Relaxed structures: P4/nmm PbClF(001) on I4/mmm CaO2(001)

5 cells of PbClF(001) on 8 of CaO2(001), with [2-10] along [110]; the film is strained by +1.3% and +1.3% in the plane and −1.5% along its normal. The learned potential PET-MAD placed the film on the substrate, for up to three pairs of terminations. DFT then relaxed up to 6 Å on each side of the interface, with the rest of the substrate held and the rest of the film rigid, and the same atoms of each slab alone.

The interface (48 Ca, 30 Cl, 30 F, 96 O and 30 Pb atoms), relaxed in r2SCAN+rVV10:
234
Lattice="6.5462 6.5462 0 -6.5462 6.5462 0 0 0 53.76" pbc="T T F"
O -0.003 3.264 6.929
O -3.276 6.537 6.929
O -0.002 6.537 6.929
O 3.271 6.537 6.929
O -3.276 9.81 6.929
O -0.003 9.81 6.929
O 3.271 9.81 6.929
O -0.002 13.084 6.929
Ca -1.639 4.902 7.751
Ca 1.634 4.902 7.751
Ca -4.912 8.175 7.751
Ca -1.639 8.175 7.751
Ca 1.634 8.175 7.751
Ca 4.907 8.176 7.751
Ca -1.639 11.449 7.751
Ca 1.634 11.449 7.751
O 0 3.267 8.438
O -3.273 6.54 8.438
O 0 6.54 8.438
O 3.273 6.54 8.438
O -3.273 9.813 8.438
O 0 9.813 8.438
O 3.273 9.813 8.438
O 0 13.086 8.438
O 1.622 1.641 10.291
O -1.651 4.914 10.291
O 1.622 4.914 10.291
O 4.895 4.914 10.291
O -1.651 8.188 10.291
O 1.622 8.188 10.291
O 4.895 8.188 10.291
O 1.622 11.461 10.291
Ca -0.01 3.274 11.053
Ca 3.263 3.274 11.053
Ca -3.283 6.547 11.053
Ca -0.01 6.547 11.053
Ca 3.264 6.547 11.053
Ca 6.537 6.547 11.053
Ca -0.01 9.82 11.053
Ca 3.264 9.82 11.053
O -1.637 1.637 11.788
O 1.637 1.637 11.788
O -4.91 4.91 11.788
O -1.637 4.91 11.788
O 1.637 4.91 11.788
O 4.91 4.91 11.788
O -1.637 8.183 11.788
O 1.637 8.183 11.788
O 0 0 13.602
O -3.273 3.273 13.602
O 0 3.273 13.602
O 3.273 3.273 13.602
O -3.273 6.546 13.602
O 0 6.546 13.602
O 3.273 6.546 13.602
O 0 9.819 13.602
Ca -1.637 1.637 14.354
Ca 1.637 1.637 14.354
Ca -4.91 4.91 14.354
Ca -1.637 4.91 14.354
Ca 1.637 4.91 14.354
Ca 4.91 4.91 14.354
Ca -1.637 8.183 14.354
Ca 1.637 8.183 14.354
O 0 0 15.105
O -3.273 3.273 15.105
O 0 3.273 15.105
O 3.273 3.273 15.105
O -3.273 6.546 15.105
O 0 6.546 15.105
O 3.273 6.546 15.105
O 0 9.819 15.105
O -1.637 1.637 16.919
O 1.637 1.637 16.919
O -4.91 4.91 16.919
O -1.637 4.91 16.919
O 1.637 4.91 16.919
O 4.91 4.91 16.919
O -1.637 8.183 16.919
O 1.637 8.183 16.919
Ca 0 0 17.671
Ca -3.273 3.273 17.671
Ca 0 3.273 17.671
Ca 3.273 3.273 17.671
Ca -3.273 6.546 17.671
Ca 0 6.546 17.671
Ca 3.273 6.546 17.671
Ca 0 9.819 17.671
O -1.637 1.637 18.422
O 1.637 1.637 18.422
O -4.91 4.91 18.422
O -1.637 4.91 18.422
O 1.637 4.91 18.422
O 4.91 4.91 18.422
O -1.637 8.183 18.422
O 1.637 8.183 18.422
O 0 0 20.236
O -3.273 3.273 20.236
O 0 3.273 20.236
O 3.273 3.273 20.236
O -3.273 6.546 20.236
O 0 6.546 20.236
O 3.273 6.546 20.236
O 0 9.819 20.236
Ca -1.634 4.894 20.973
Ca 1.657 4.9 21.008
Ca -4.909 8.165 20.982
Ca -1.635 8.185 21.006
Ca 1.642 8.17 20.984
Ca 4.917 8.15 21.009
Ca -1.632 11.448 20.951
Ca 1.622 11.44 21.007
O 0.025 3.231 21.724
O -3.289 6.522 21.722
O 0.019 6.536 21.72
O 3.296 6.513 21.735
O -3.257 9.809 21.733
O -0.004 9.808 21.734
O 3.274 9.771 21.724
O -0.005 13.055 21.735
O -1.629 4.901 23.433
O -1.682 8.208 23.545
O -1.594 1.602 23.622
O 1.668 4.963 23.568
O -4.917 8.168 23.593
O 1.631 8.197 23.59
O 1.6 11.418 23.598
O 4.901 4.926 23.801
Ca -0.013 6.553 24.143
Ca -3.26 3.268 24.18
Ca 0.009 3.283 24.175
Ca -3.277 6.528 24.16
Ca 3.25 3.277 24.364
Ca -0.016 9.797 24.416
Ca -6.524 6.534 24.502
Ca 3.274 6.571 24.473
O -1.631 4.91 24.935
O -1.653 8.133 25.046
O -1.619 1.685 25.125
O -4.855 4.879 25.1
O 1.594 4.912 25.069
O -4.891 8.182 25.098
O 1.622 8.179 25.095
O -1.643 11.434 25.316
Cl 2.149 3.553 27.645
Cl -5.851 6.257 27.601
Cl 3.372 7.422 27.617
Cl -0.482 8.89 27.625
Cl -1.864 4.889 27.727
Pb -0.561 2.253 28.643
Pb 4.7 4.896 28.562
Pb 0.788 6.18 28.635
Pb -3.161 7.53 28.638
Pb 2.045 10.137 28.645
F 1.428 1.604 30.068
F -2.528 2.901 30.087
F 0.137 4.236 30.093
F -3.84 5.568 30.081
F 2.726 5.55 30.082
F -1.175 6.882 30.081
F 5.35 6.871 30.08
F 1.434 8.162 30.074
F -2.486 9.454 30.08
F 0.139 10.792 30.089
Pb 2.083 3.578 31.526
Pb -1.852 4.893 31.512
Pb -5.787 6.205 31.536
Pb 3.388 7.501 31.538
Pb -0.537 8.821 31.537
Cl -0.541 2.272 32.551
Cl 4.696 4.891 32.551
Cl 0.768 6.2 32.551
Cl -3.16 7.509 32.551
Cl 2.077 10.128 32.551
Cl 2.078 3.583 34.675
Cl -1.849 4.892 34.675
Cl -5.777 6.202 34.675
Cl 3.388 7.511 34.675
Cl -0.54 8.82 34.675
Pb -0.543 2.273 35.7
Pb 4.694 4.891 35.7
Pb 0.766 6.201 35.7
Pb -3.162 7.51 35.7
Pb 2.075 10.129 35.7
F 1.423 1.617 37.157
F -2.505 2.926 37.157
F 0.113 4.237 37.158
F -3.814 5.547 37.158
F 2.732 5.544 37.157
F -1.196 6.854 37.157
F 5.351 6.856 37.158
F 1.423 8.165 37.158
F -2.505 9.474 37.158
F 0.114 10.781 37.157
Pb 2.075 3.581 38.613
Pb -1.853 4.891 38.613
Pb -5.781 6.2 38.613
Pb 3.384 7.509 38.613
Pb -0.544 8.818 38.613
Cl -0.541 2.272 39.639
Cl 4.696 4.891 39.639
Cl 0.768 6.2 39.639
Cl -3.16 7.509 39.639
Cl 2.077 10.128 39.639
Cl 2.078 3.583 41.764
Cl -1.849 4.892 41.764
Cl -5.777 6.202 41.764
Cl 3.388 7.511 41.764
Cl -0.54 8.82 41.764
Pb -0.546 2.275 42.809
Pb 4.691 4.893 42.809
Pb 0.763 6.203 42.809
Pb -3.165 7.512 42.809
Pb 2.072 10.13 42.809
F 1.426 1.624 44.268
F -2.502 2.934 44.268
F 0.118 4.241 44.269
F -3.809 5.55 44.269
F 2.736 5.552 44.268
F -1.192 6.861 44.268
F 5.355 6.859 44.269
F 1.428 8.168 44.269
F -2.5 9.478 44.269
F 0.117 10.789 44.268
Pb 2.054 3.574 45.737
Pb -1.874 4.883 45.737
Pb -5.802 6.193 45.737
Pb 3.363 7.502 45.737
Pb -0.565 8.811 45.737
Cl -0.53 2.282 46.793
Cl 4.707 4.901 46.793
Cl 0.779 6.21 46.793
Cl -3.149 7.519 46.793
Cl 2.088 10.138 46.793

The strained slab of P4/nmm PbClF(001) alone (30 Cl, 30 F and 30 Pb atoms), relaxed in r2SCAN+rVV10:
90
Lattice="6.5462 6.5462 0 -6.5462 6.5462 0 0 0 33.6" pbc="T T F"
Cl 2.104 3.594 7.205
Cl -1.829 4.9 7.214
Cl -5.755 6.21 7.207
Cl 3.412 7.514 7.208
Cl -0.521 8.831 7.21
Pb -0.569 2.255 8.257
Pb 4.67 4.874 8.264
Pb 0.738 6.183 8.256
Pb -3.188 7.49 8.256
Pb 2.049 10.107 8.257
F 1.423 1.613 9.712
F -2.505 2.925 9.707
F 0.112 4.239 9.707
F -3.816 5.55 9.71
F 2.731 5.544 9.712
F -1.197 6.859 9.712
F 5.353 6.861 9.713
F 1.422 8.167 9.71
F -2.506 9.474 9.713
F 0.115 10.778 9.713
Pb 2.067 3.578 11.164
Pb -1.857 4.885 11.161
Pb -5.786 6.194 11.165
Pb 3.38 7.507 11.163
Pb -0.545 8.815 11.166
Cl -0.542 2.27 12.195
Cl 4.695 4.889 12.195
Cl 0.767 6.198 12.195
Cl -3.16 7.507 12.195
Cl 2.077 10.126 12.195
Cl 2.078 3.582 14.319
Cl -1.85 4.891 14.319
Cl -5.778 6.2 14.319
Cl 3.387 7.509 14.319
Cl -0.541 8.819 14.319
Pb -0.544 2.271 15.344
Pb 4.693 4.89 15.344
Pb 0.766 6.199 15.344
Pb -3.162 7.508 15.344
Pb 2.075 10.127 15.344
F 1.422 1.615 16.802
F -2.505 2.924 16.802
F 0.113 4.236 16.802
F -3.815 5.545 16.802
F 2.732 5.543 16.802
F -1.196 6.852 16.802
F 5.35 6.854 16.802
F 1.422 8.163 16.802
F -2.506 9.473 16.802
F 0.113 10.78 16.802
Pb 2.074 3.58 18.258
Pb -1.853 4.889 18.258
Pb -5.781 6.198 18.258
Pb 3.384 7.507 18.258
Pb -0.544 8.817 18.258
Cl -0.542 2.27 19.284
Cl 4.695 4.889 19.284
Cl 0.767 6.198 19.284
Cl -3.16 7.507 19.284
Cl 2.077 10.126 19.284
Cl 2.078 3.582 21.408
Cl -1.85 4.891 21.408
Cl -5.778 6.2 21.408
Cl 3.387 7.509 21.408
Cl -0.541 8.819 21.408
Pb -0.547 2.273 22.454
Pb 4.69 4.892 22.454
Pb 0.763 6.201 22.454
Pb -3.165 7.51 22.454
Pb 2.072 10.129 22.454
F 1.426 1.623 23.912
F -2.502 2.932 23.912
F 0.118 4.239 23.913
F -3.81 5.548 23.913
F 2.735 5.55 23.912
F -1.193 6.86 23.912
F 5.355 6.858 23.913
F 1.427 8.167 23.913
F -2.501 9.476 23.913
F 0.116 10.787 23.912
Pb 2.053 3.572 25.382
Pb -1.874 4.882 25.382
Pb -5.802 6.191 25.382
Pb 3.363 7.5 25.382
Pb -0.565 8.81 25.382
Cl -0.531 2.28 26.437
Cl 4.706 4.899 26.437
Cl 0.779 6.208 26.437
Cl -3.149 7.517 26.437
Cl 2.088 10.136 26.437
